NaTi2CP (P4mm)

This crystal was modelled from KTi2CP (P4mm; itself a randomly generated crystal) by replacing K by Na.

We optimised the atoms and lattice with plane-wave PBEsol in VASP, keeping the symmetry. For comparison we relaxed it with the machine-learned potential PET-OMAD-S.

Computing times, on virtual CPUs of a shared server
Method | k-points | One run
PBEsol (VASP) | 9×9×6 | 2.3 min on 1 CPU
r2SCAN (VASP) | 9×9×6 | 6 min on 1 CPU
PET-OMAD-S | n/a | under 1 s on 1 CPU
One run is the wall time to compute the 5-atom cell from scratch, at fixed geometry with those k-points, plus any analysis of its bands, orbitals and charges, which differs between methods.

The formation energy's elemental references include diamond-cubic C and orthorhombic P.

data_NaTi2CP
_symmetry_space_group_name_H-M 'P4mm'
_symmetry_Int_Tables_number 99
_cell_length_a 4.011
_cell_length_b 4.011
_cell_length_c 5.816
_cell_angle_alpha 90
_cell_angle_beta 90
_cell_angle_gamma 90
loop_
_atom_site_label
_atom_site_fract_x
_atom_site_fract_y
_atom_site_fract_z
C1 0.5 0.5 0.3452
P1 0 0 0.6791
Na1 0.5 0.5 0.9186
Ti1 0 0.5 0.4373

Ti has 2 C at 2.08 and 2 P at 2.45 Å.

At 0 K, PET-OMAD-S finds no imaginary vibration in a supercell of 40 atoms.

Method | Formation energy (eV/atom) | Volume per atom (Å³) | Bulk modulus (GPa)
PBEsol | −0.393 | 18.71 | n/a
PET-OMAD-S | −0.417 | 18.77 | 47

It has no band gap in PBEsol.